Relaxed surfaces of Sr2Ca2Mg (I4/mmm)

Miller indices refer to the conventional cell with roughly a = 4.1 Å, c = 24.7 Å. A slab's termination, or an adsorbate's site, needn't be the most stable one. Unless it was free, the lattice is the bulk crystal's, which may come from another functional.

A (001) slab with Mg beyond the crystal's formula (6 Ca, 4 Mg and 6 Sr atoms), relaxed in r2SCAN:
16
Lattice="5.896 0 0 0 5.896 0 0 0 32.0725" pbc="T T F"
Sr 2.948 2.948 7.654
Ca 0 0 7.954
Mg 2.948 0 9.739
Mg 0 2.948 9.74
Sr 0 0 11.89
Sr 2.948 2.948 11.861
Ca 2.948 0 14.759
Ca 0 2.948 14.758
Ca 0 0 17.314
Ca 2.948 2.948 17.314
Sr 2.948 0 20.183
Sr 0 2.948 20.211
Mg 0 0 22.333
Mg 2.948 2.948 22.333
Ca 2.948 0 24.119
Sr 0 2.948 24.419

A (001) slab with MgSr2 beyond the crystal's formula (2 Ca, 2 Mg and 4 Sr atoms), relaxed in r2SCAN:
8
Lattice="4.1691 0 0 0 4.1691 0 0 0 32.0725" pbc="T T F"
Sr 0 0 7.683
Mg 2.085 2.085 9.757
Sr 0 0 11.875
Ca 2.085 2.085 14.754
Ca 0 0 17.319
Sr 2.085 2.085 20.198
Mg 0 0 22.315
Sr 2.085 2.085 24.39

A (001) slab with Ca6Sr2 beyond the crystal's formula (10 Ca, 2 Mg and 6 Sr atoms), relaxed in r2SCAN:
18
Lattice="5.896 0 0 0 5.896 0 0 0 36.2019" pbc="T T F"
Sr 2.948 2.948 7.834
Ca 0 0 8.143
Ca 2.948 0 10.628
Ca 0 2.948 10.628
Ca 0 0 13.161
Ca 2.948 2.948 13.175
Sr 2.948 0 16.021
Sr 0 2.948 16.021
Mg 0 0 18.101
Mg 2.948 2.948 18.101
Sr 2.948 0 20.181
Sr 0 2.948 20.181
Ca 0 0 23.041
Ca 2.948 2.948 23.027
Ca 2.948 0 25.574
Ca 0 2.948 25.574
Ca 0 0 28.059
Sr 2.948 2.948 28.367

A (001) slab with Ca2Sr2 beyond the crystal's formula (4 Ca, 1 Mg and 4 Sr atoms), relaxed in r2SCAN:
9
Lattice="4.1691 0 0 0 4.1691 0 0 0 36.2019" pbc="T T F"
Sr 0 0 7.861
Ca 2.085 2.085 10.639
Ca 0 0 13.17
Sr 2.085 2.085 16.024
Mg 0 0 18.101
Sr 2.085 2.085 20.178
Ca 0 0 23.032
Ca 2.085 2.085 25.563
Sr 0 0 28.341

A (001) slab with Ca4 beyond the crystal's formula (6 Ca, 1 Mg and 2 Sr atoms), relaxed in r2SCAN:
9
Lattice="4.1691 0 0 0 4.1691 0 0 0 36.2019" pbc="T T F"
Ca 0 0 8.15
Ca 2.085 2.085 10.636
Ca 0 0 13.166
Sr 2.085 2.085 16.021
Mg 0 0 18.101
Sr 2.085 2.085 20.181
Ca 0 0 23.036
Ca 2.085 2.085 25.566
Ca 0 0 28.052

A (001) slab with Ca2Sr2 beyond the crystal's formula (6 Ca, 2 Mg and 6 Sr atoms), relaxed in r2SCAN:
14
Lattice="5.896 0 0 0 5.896 0 0 0 30.4508" pbc="T T F"
Sr 0 0 7.412
Ca 2.948 2.948 7.722
Ca 2.948 0 10.235
Ca 0 2.948 10.235
Sr 0 0 13.136
Sr 2.948 2.948 13.126
Mg 2.948 0 15.225
Mg 0 2.948 15.225
Sr 0 0 17.315
Sr 2.948 2.948 17.324
Ca 2.948 0 20.216
Ca 0 2.948 20.216
Ca 2.948 2.948 22.729
Sr 0 0 23.039

A (001) slab with MgSr4 beyond the crystal's formula (2 Ca, 2 Mg and 6 Sr atoms), relaxed in r2SCAN:
10
Lattice="5.896 0 0 0 5.896 0 0 0 25.3322" pbc="T T F"
Sr 0 0 7.435
Ca 2.948 2.948 7.74
Sr 2.948 0 10.573
Sr 0 2.948 10.573
Mg 0 0 12.666
Mg 2.948 2.948 12.666
Sr 2.948 0 14.759
Sr 0 2.948 14.759
Ca 2.948 2.948 17.592
Sr 0 0 17.897

A (001) slab (2 Ca, 1 Mg and 2 Sr atoms), relaxed in r2SCAN:
5
Lattice="4.1691 0 0 0 4.1691 0 0 0 25.3322" pbc="T T F"
Ca 0 0 7.762
Sr 2.085 2.085 10.579
Mg 0 0 12.666
Sr 2.085 2.085 14.753
Ca 0 0 17.57

A (001) slab with Ca2 beyond the crystal's formula (4 Ca, 1 Mg and 2 Sr atoms), relaxed in r2SCAN:
7
Lattice="4.1691 0 0 0 4.1691 0 0 0 30.4508" pbc="T T F"
Ca 0 0 7.719
Ca 2.085 2.085 10.239
Sr 0 0 13.131
Mg 2.085 2.085 15.225
Sr 0 0 17.32
Ca 2.085 2.085 20.212
Ca 0 0 22.732

A (001) slab with Sr2 beyond the crystal's formula (4 Ca, 2 Mg and 6 Sr atoms), relaxed in r2SCAN:
12
Lattice="5.896 0 0 0 5.896 0 0 0 27.8915" pbc="T T F"
Sr 0 0 6.83
Mg 2.948 2.948 7.554
Sr 2.948 0 9.8
Sr 0 2.948 9.802
Ca 0 0 12.664
Ca 2.948 2.948 12.668
Ca 2.948 0 15.227
Ca 0 2.948 15.223
Sr 0 0 18.091
Sr 2.948 2.948 18.09
Mg 0 2.948 20.337
Sr 2.948 0 21.062

A (105) slab (10 Ca, 5 Mg and 10 Sr atoms), relaxed in r2SCAN+rVV10 with the first 5 atoms held:
25
Lattice="4.153 0 0 -2.0765 16.1923 0 0 0 28.663" pbc="T T F"
Sr 0 5.808 14.074
Mg 2.077 2.878 14.331
Ca 2.077 9.33 14.311
Ca 0 12.617 14.352
Sr 2.077 16.14 14.589
Sr 0 11.067 7.662
Ca 2.077 1.663 8.117
Ca 2.077 14.548 8.064
Sr 0 5.267 8.178
Mg 2.077 8.191 8.185
Sr 0 8.481 10.946
Mg 2.077 5.564 11.092
Ca 2.077 11.956 11.07
Ca 0 15.265 11.195
Sr 0 2.626 11.396
Sr 0 3.13 17.267
Ca 2.077 6.682 17.468
Mg 2.077 0.191 17.571
Ca 0 9.991 17.593
Sr 2.077 13.467 17.717
Sr 0 0.488 20.485
Ca 2.077 4.092 20.546
Mg 0 13.757 20.478
Ca 0 7.4 20.599
Sr 2.077 10.88 21.001

A (110) slab (10 Ca, 5 Mg and 10 Sr atoms), relaxed in r2SCAN+rVV10:
25
Lattice="5.8733 0 0 -2.9366 12.4255 0 0 0 27.1465" pbc="T T F"
Sr 2.937 2.15 7.64
Sr 0 10.276 7.64
Mg 0 0 7.898
Ca 0 4.973 7.937
Ca 2.937 7.453 7.937
Mg 2.937 0 10.49
Sr 0 2.081 10.663
Ca 2.937 4.893 10.697
Ca 0 7.533 10.697
Sr 2.937 10.345 10.663
Mg 0 0 13.573
Sr 2.937 2.03 13.573
Ca 0 4.919 13.573
Ca 2.937 7.506 13.573
Sr 0 10.396 13.573
Ca 2.937 4.893 16.45
Ca 0 7.533 16.45
Sr 0 2.081 16.483
Sr 2.937 10.345 16.483
Mg 2.937 0 16.656
Mg 0 0 19.249
Ca 0 4.973 19.21
Ca 2.937 7.453 19.21
Sr 2.937 2.15 19.506
Sr 0 10.276 19.506

A (103) slab (16 Ca, 8 Mg and 16 Sr atoms), relaxed in r2SCAN+rVV10:
40
Lattice="4.153 0 0 0 27.7992 0 0 0 30.2502" pbc="T T F"
Mg 0 0.642 8.103
Sr 0 11.221 8.334
Ca 2.077 7.587 8.675
Ca 0 4.158 8.936
Sr 2.077 25.5 9.139
Ca 0 21.862 9.747
Sr 0 14.905 10.336
Ca 2.077 18.53 10.261
Sr 2.077 1.289 10.822
Mg 2.077 12.05 11.084
Sr 0 9.147 11.829
Ca 2.077 5.533 11.959
Mg 0 26.397 12.062
Sr 2.077 23.506 12.756
Ca 0 19.86 13.193
Ca 2.077 16.431 13.579
Ca 0 2.807 13.67
Sr 0 12.786 13.915
Mg 2.077 9.857 14.719
Sr 2.077 27.334 14.893
Sr 0 6.92 15.357
Mg 0 24.397 15.531
Sr 2.077 21.468 16.335
Ca 2.077 3.647 16.58
Ca 0 17.822 16.671
Ca 2.077 14.393 17.057
Sr 0 10.748 17.494
Mg 2.077 7.856 18.188
Ca 0 0.922 18.291
Sr 2.077 25.107 18.421
Mg 0 22.203 19.167
Sr 0 5.166 19.428
Sr 2.077 19.348 19.914
Ca 0 15.723 19.989
Ca 2.077 12.392 20.503
Sr 0 8.753 21.111
Ca 2.077 2.296 21.314
Ca 0 26.666 21.576
Sr 2.077 23.032 21.917
Mg 2.077 5.812 22.147

A (103) slab (24 Ca, 12 Mg and 24 Sr atoms), relaxed in r2SCAN+rVV10:
60
Lattice="4.153 0 0 0 27.7992 0 0 0 37.6754" pbc="T T F"
Mg 0 0.751 8.11
Sr 0 11.19 8.627
Sr 2.077 25.461 8.637
Ca 2.077 7.586 9.142
Ca 0 21.835 9.296
Ca 0 4.183 9.498
Ca 2.077 18.582 10.166
Sr 0 14.955 10.415
Sr 2.077 1.09 10.856
Mg 2.077 12.163 11.351
Mg 0 26 11.506
Sr 0 9.275 12.21
Sr 2.077 23.209 12.353
Ca 2.077 5.629 12.524
Ca 0 19.794 13.096
Ca 2.077 16.495 13.597
Ca 0 2.647 13.826
Sr 0 12.991 14.158
Sr 2.077 26.885 14.295
Mg 2.077 10.14 15.079
Mg 0 24.085 15.144
Sr 0 7.245 15.772
Sr 2.077 21.346 16.233
Ca 2.077 3.919 16.723
Ca 0 17.811 16.664
Ca 2.077 14.582 17.325
Ca 0 0.689 17.366
Sr 0 11.088 17.83
Sr 2.077 24.99 17.944
Mg 2.077 8.235 18.554
Mg 0 22.296 19.122
Sr 0 5.541 19.731
Sr 2.077 19.443 19.846
Ca 2.077 2.042 20.309
Ca 0 15.949 20.35
Ca 2.077 12.72 21.011
Ca 0 26.612 20.953
Sr 0 9.185 21.442
Sr 2.077 23.286 21.903
Mg 2.077 6.446 22.532
Mg 0 20.391 22.596
Sr 0 3.646 23.38
Sr 2.077 17.54 23.517
Ca 2.077 0.085 23.849
Ca 0 14.036 24.078
Ca 2.077 10.737 24.579
Ca 0 24.902 25.151
Sr 0 7.322 25.323
Sr 2.077 21.256 25.465
Mg 2.077 4.531 26.169
Mg 0 18.368 26.325
Sr 0 1.642 26.819
Sr 2.077 15.576 27.261
Ca 0 11.949 27.509
Ca 2.077 26.348 28.178
Ca 2.077 8.696 28.379
Ca 0 22.945 28.533
Sr 0 5.07 29.039
Sr 2.077 19.342 29.048
Mg 2.077 1.98 29.565

A (001) slab (2 Ca, 1 Mg and 2 Sr atoms), relaxed in r2SCAN+rVV10 with the first atom held:
5
Lattice="4.153 0 0 0 4.153 0 0 0 24.9699" pbc="T T F"
Sr 0 0 11.866
Sr 0 0 7.68
Mg 2.077 2.077 9.761
Ca 2.077 2.077 14.724
Ca 0 0 17.238

A (106) slab (16 Ca, 8 Mg and 16 Sr atoms), relaxed in r2SCAN+rVV10 with the first 15 atoms held:
40
Lattice="4.153 0 0 0 35.192 0 0 0 26.5751" pbc="T T F"
Ca 2.077 13.732 11.206
Ca 0 17.002 11.543
Sr 2.077 20.488 12.099
Mg 0 23.43 12.108
Sr 2.077 26.371 12.116
Ca 0 29.858 12.672
Ca 2.077 33.127 13.01
Sr 0 1.422 13.565
Mg 2.077 4.363 13.574
Sr 0 7.305 13.583
Ca 2.077 10.791 14.138
Ca 0 14.061 14.476
Sr 2.077 17.548 15.032
Mg 0 20.489 15.04
Sr 2.077 23.43 15.049
Sr 0 7.17 7.722
Sr 0 13.045 7.733
Mg 2.077 10.069 7.884
Ca 2.077 16.51 8.361
Ca 0 19.811 8.727
Sr 2.077 23.394 9.156
Sr 2.077 29.262 9.2
Mg 0 26.324 9.323
Ca 0 32.692 9.84
Ca 2.077 0.772 10.201
Sr 0 4.361 10.646
Mg 2.077 7.3 10.599
Sr 0 10.253 10.69
Ca 0 26.941 15.544
Ca 2.077 30.213 15.856
Mg 2.077 1.421 16.362
Sr 0 4.365 16.524
Sr 0 33.661 16.485
Ca 2.077 7.949 16.937
Ca 0 11.251 17.313
Mg 0 17.67 17.825
Sr 2.077 14.697 17.954
Sr 2.077 20.606 17.996
Ca 0 24.269 18.415
Ca 2.077 27.584 18.662

A (104) slab (12 Ca, 6 Mg and 12 Sr atoms), relaxed in r2SCAN+rVV10 with the first 12 atoms held:
30
Lattice="4.153 0 0 0 29.892 0 0 0 25.1893" pbc="T T F"
Mg 2.077 9.176 10.584
Sr 0 6.29 11.153
Ca 2.077 2.762 11.292
Ca 0 29.382 11.602
Sr 2.077 25.854 11.742
Mg 0 22.968 12.31
Sr 2.077 20.082 12.879
Ca 0 16.554 13.018
Ca 2.077 13.282 13.329
Sr 0 9.754 13.468
Mg 2.077 6.868 14.037
Sr 0 3.982 14.605
Sr 0 8.637 7.752
Ca 2.077 5.072 7.962
Ca 0 1.771 8.276
Sr 2.077 28.167 8.328
Mg 0 25.298 9.005
Sr 2.077 22.397 9.425
Ca 0 18.817 9.712
Sr 0 12.041 10.013
Ca 2.077 15.555 10.011
Ca 2.077 0.644 14.851
Ca 0 27.174 14.897
Sr 2.077 23.54 15.195
Mg 0 20.603 15.633
Sr 2.077 17.689 16.273
Ca 0 14.132 16.363
Ca 2.077 10.768 16.685
Sr 0 7.084 16.978
Mg 2.077 3.847 17.333

A (103) slab (8 Ca, 4 Mg and 8 Sr atoms), relaxed in r2SCAN+rVV10 with the first 8 atoms held:
20
Lattice="4.153 0 0 -2.0765 13.8996 0 0 0 29.3276" pbc="T T F"
Ca 2.077 3.901 11.989
Ca 0 0.692 12.703
Sr 0 11.109 13.28
Mg 2.077 8.316 14.202
Sr 0 5.523 15.125
Ca 2.077 2.039 15.702
Ca 2.077 12.731 16.416
Sr 0 9.247 16.992
Sr 0 9.294 7.746
Ca 2.077 5.792 8.378
Ca 0 2.575 9.119
Sr 0 12.973 9.561
Mg 2.077 10.199 10.493
Sr 0 7.385 11.409
Mg 2.077 6.484 17.876
Sr 0 3.655 18.607
Ca 2.077 0.347 19.475
Ca 2.077 10.799 20.013
Sr 0 7.053 20.744
Mg 2.077 3.867 21.346

A (104) slab (18 Ca, 9 Mg and 18 Sr atoms), relaxed in r2SCAN+rVV10:
45
Lattice="4.153 0 0 0 29.892 0 0 0 30.6266" pbc="T T F"
Sr 2.077 0.912 8.189
Ca 0 4.48 8.421
Mg 0 27.892 8.852
Sr 2.077 24.912 9.031
Sr 0 14.243 9.241
Ca 0 21.218 9.203
Ca 2.077 17.827 9.363
Mg 2.077 11.335 9.907
Sr 0 8.345 10.168
Ca 0 1.914 11.502
Ca 2.077 5.162 11.485
Sr 2.077 28.339 11.603
Mg 0 25.416 11.904
Ca 0 18.863 12.431
Sr 2.077 22.477 12.396
Ca 2.077 15.464 12.514
Sr 0 11.877 12.653
Mg 2.077 8.868 13.072
Sr 0 6.283 14.587
Ca 2.077 2.756 14.698
Sr 2.077 25.852 14.844
Ca 0 29.398 14.95
Mg 0 22.968 15.313
Ca 0 16.538 15.677
Sr 2.077 20.084 15.783
Ca 2.077 13.288 15.929
Sr 0 9.761 16.04
Mg 2.077 7.176 17.554
Sr 0 4.167 17.973
Ca 2.077 0.58 18.112
Sr 2.077 23.459 18.231
Ca 0 27.073 18.196
Mg 0 20.52 18.722
Sr 2.077 17.597 19.024
Ca 2.077 10.882 19.142
Ca 0 14.13 19.124
Sr 0 7.699 20.458
Mg 2.077 4.709 20.719
Ca 2.077 28.109 21.264
Sr 0 1.801 21.385
Ca 0 24.719 21.423
Sr 2.077 21.024 21.596
Mg 0 18.044 21.774
Ca 0 11.565 22.205
Sr 2.077 15.132 22.438

A (106) slab (16 Ca, 8 Mg and 16 Sr atoms), relaxed in r2SCAN+rVV10:
40
Lattice="4.153 0 0 0 35.192 0 0 0 26.7929" pbc="T T F"
Ca 0 13.759 8.18
Sr 2.077 17.334 8.316
Sr 2.077 23.186 8.307
Mg 0 20.24 8.627
Ca 0 26.676 8.81
Ca 2.077 29.999 9.174
Sr 0 33.625 9.425
Mg 2.077 1.39 9.622
Sr 0 4.37 9.581
Ca 2.077 7.806 10.492
Ca 0 11.095 10.947
Mg 0 17.557 11.214
Sr 2.077 20.455 11.397
Sr 2.077 14.606 11.47
Ca 0 23.92 11.742
Ca 2.077 27.2 11.971
Mg 2.077 33.708 12.317
Sr 0 1.432 12.417
Sr 0 30.747 12.533
Ca 2.077 4.889 13.065
Ca 0 8.201 13.728
Sr 2.077 17.535 14.26
Sr 2.077 11.659 14.376
Mg 0 14.575 14.476
Ca 0 21.082 14.822
Ca 2.077 24.362 15.05
Sr 0 33.676 15.323
Sr 0 27.827 15.396
Mg 2.077 30.725 15.579
Ca 2.077 1.995 15.846
Ca 0 5.284 16.301
Sr 2.077 8.72 17.212
Mg 0 11.7 17.171
Sr 2.077 14.657 17.368
Ca 0 18.283 17.619
Ca 2.077 21.607 17.983
Mg 2.077 28.042 18.165
Sr 0 25.096 18.486
Sr 0 30.948 18.477
Ca 2.077 34.523 18.613

A (107) slab (12 Ca, 6 Mg and 12 Sr atoms), relaxed in r2SCAN+rVV10 with the first 13 atoms held:
30
Lattice="4.153 0 0 -2.0765 19.1226 0 0 0 30.7699" pbc="T T F"
Ca 0 16.095 12.276
Sr 0 0.407 13.097
Mg 2.077 3.339 13.331
Sr 0 6.271 13.566
Ca 2.077 9.704 14.387
Ca 0 12.938 14.974
Sr 2.077 16.372 15.796
Mg 2.077 0.182 16.03
Sr 0 3.114 16.264
Ca 2.077 6.548 17.085
Ca 0 9.782 17.673
Sr 2.077 13.216 18.494
Mg 0 16.148 18.728
Sr 0 6.582 7.72
Mg 2.077 9.47 8.098
Sr 0 12.432 8.142
Ca 2.077 15.84 9.062
Ca 0 19.108 9.673
Sr 0 3.538 10.413
Mg 2.077 6.473 10.614
Sr 0 9.414 10.91
Ca 2.077 12.843 11.649
Sr 2.077 19.086 18.958
Ca 2.077 3.435 19.726
Ca 0 6.69 20.298
Sr 2.077 10.097 21.206
Mg 0 13.072 21.288
Sr 2.077 16.011 21.673
Ca 2.077 0.53 22.363
Ca 0 3.823 22.882

A (109) slab (12 Ca, 6 Mg and 12 Sr atoms), relaxed in r2SCAN+rVV10 with the first 15 atoms held:
30
Lattice="4.153 0 0 -2.0765 22.4423 0 0 0 30.2674" pbc="T T F"
Sr 2.077 21.252 12.299
Ca 2.077 11.343 12.398
Mg 2.077 1.692 12.884
Ca 0 14.483 13.37
Sr 0 4.575 13.469
Sr 2.077 17.793 14.598
Ca 2.077 7.885 14.697
Mg 0 20.676 15.183
Ca 0 11.025 15.669
Sr 0 1.116 15.768
Sr 2.077 14.335 16.897
Ca 2.077 4.426 16.997
Mg 0 17.217 17.483
Ca 0 7.566 17.969
Sr 2.077 20.1 18.068
Sr 0 5.586 7.724
Mg 2.077 8.413 8.431
Sr 0 11.348 8.881
Sr 0 2.206 9.985
Ca 2.077 14.633 10.161
Mg 2.077 5.091 10.554
Sr 0 8.002 11.206
Ca 0 17.808 11.157
Ca 2.077 1.088 19.243
Sr 2.077 10.901 19.179
Mg 0 13.853 19.655
Ca 0 4.274 20.228
Sr 2.077 16.731 20.389
Ca 0 20.271 21.506
Ca 0 1.034 22.391

A (118) slab (36 Ca, 18 Mg and 36 Sr atoms), relaxed in r2SCAN+rVV10:
90
Lattice="11.7465 0 0 2.9366 17.0989 0 0 0 34.6059" pbc="T T F"
Mg 11.783 0.631 8.321
Sr 2.932 13.984 8.447
Sr 8.802 14.089 8.53
Ca 2.981 9.583 8.769
Ca 8.765 9.596 8.769
Sr 3.457 1.443 8.921
Sr 8.343 1.42 8.942
Ca 3.097 5.594 9.003
Ca 8.656 5.596 9.012
Mg 11.803 15.249 10.17
Mg 5.799 15.297 10.154
Ca 11.75 7.527 10.64
Sr 11.739 11.729 10.6
Sr 5.878 11.776 10.631
Ca 11.754 3.52 10.672
Ca 5.872 7.641 10.759
Ca 5.882 3.753 11.141
Sr 2.925 16.733 11.493
Sr 8.812 16.67 11.551
Mg 2.918 13.261 11.983
Mg 8.828 13.196 12.062
Sr 8.832 9.636 12.694
Sr 2.915 9.669 12.703
Ca 2.849 5.541 12.754
Ca 8.906 5.536 12.764
Ca 2.952 1.665 13.039
Ca 8.794 1.673 13.058
Sr 5.872 14.639 13.593
Sr 11.747 14.659 13.605
Mg 5.891 11.064 14.194
Mg 11.729 11.13 14.2
Ca 11.753 3.444 14.767
Sr 5.869 7.516 14.78
Sr 11.753 7.594 14.82
Ca 5.869 3.435 14.917
Ca 2.94 16.693 15.405
Ca 8.806 16.682 15.44
Sr 2.943 12.613 15.61
Sr 8.803 12.614 15.665
Mg 8.795 9.056 16.23
Mg 2.952 9.074 16.257
Sr 2.924 5.506 16.865
Sr 8.823 5.499 16.869
Ca 2.93 1.412 16.956
Ca 8.817 1.413 16.961
Ca 5.88 14.63 17.65
Ca 11.74 14.628 17.645
Sr 5.886 10.536 17.741
Sr 11.733 10.542 17.737
Mg 5.858 6.968 18.349
Mg 11.762 6.985 18.376
Sr 11.754 3.428 18.941
Sr 5.867 3.428 18.996
Ca 8.806 16.447 19.201
Ca 2.94 16.458 19.166
Ca 2.941 12.607 19.689
Sr 8.804 8.447 19.786
Sr 2.941 8.525 19.826
Ca 8.804 12.598 19.839
Mg 8.827 4.911 20.406
Mg 2.919 4.977 20.412
Sr 2.938 1.402 21.013
Sr 8.81 1.383 21.001
Ca 11.762 14.368 21.548
Ca 5.858 14.376 21.567
Ca 11.65 10.505 21.842
Sr 5.894 6.373 21.903
Sr 11.724 6.405 21.911
Ca 5.961 10.501 21.852
Mg 11.728 2.845 22.544
Mg 5.892 2.781 22.623
Sr 8.822 16.407 23.113
Sr 2.934 16.47 23.055
Ca 2.928 12.289 23.465
Ca 2.938 8.4 23.846
Ca 8.802 12.522 23.934
Sr 2.931 4.266 23.975
Sr 8.817 4.312 24.006
Ca 8.806 8.514 23.966
Mg 8.754 0.792 24.436
Mg 3.01 0.745 24.452
Ca 5.713 10.447 25.603
Ca 11.9 10.446 25.594
Sr 5.353 14.599 25.685
Sr 12.213 14.622 25.664
Ca 11.791 6.445 25.837
Ca 5.829 6.459 25.837
Sr 11.755 1.953 26.076
Sr 5.878 2.057 26.159
Mg 8.773 15.41 26.285
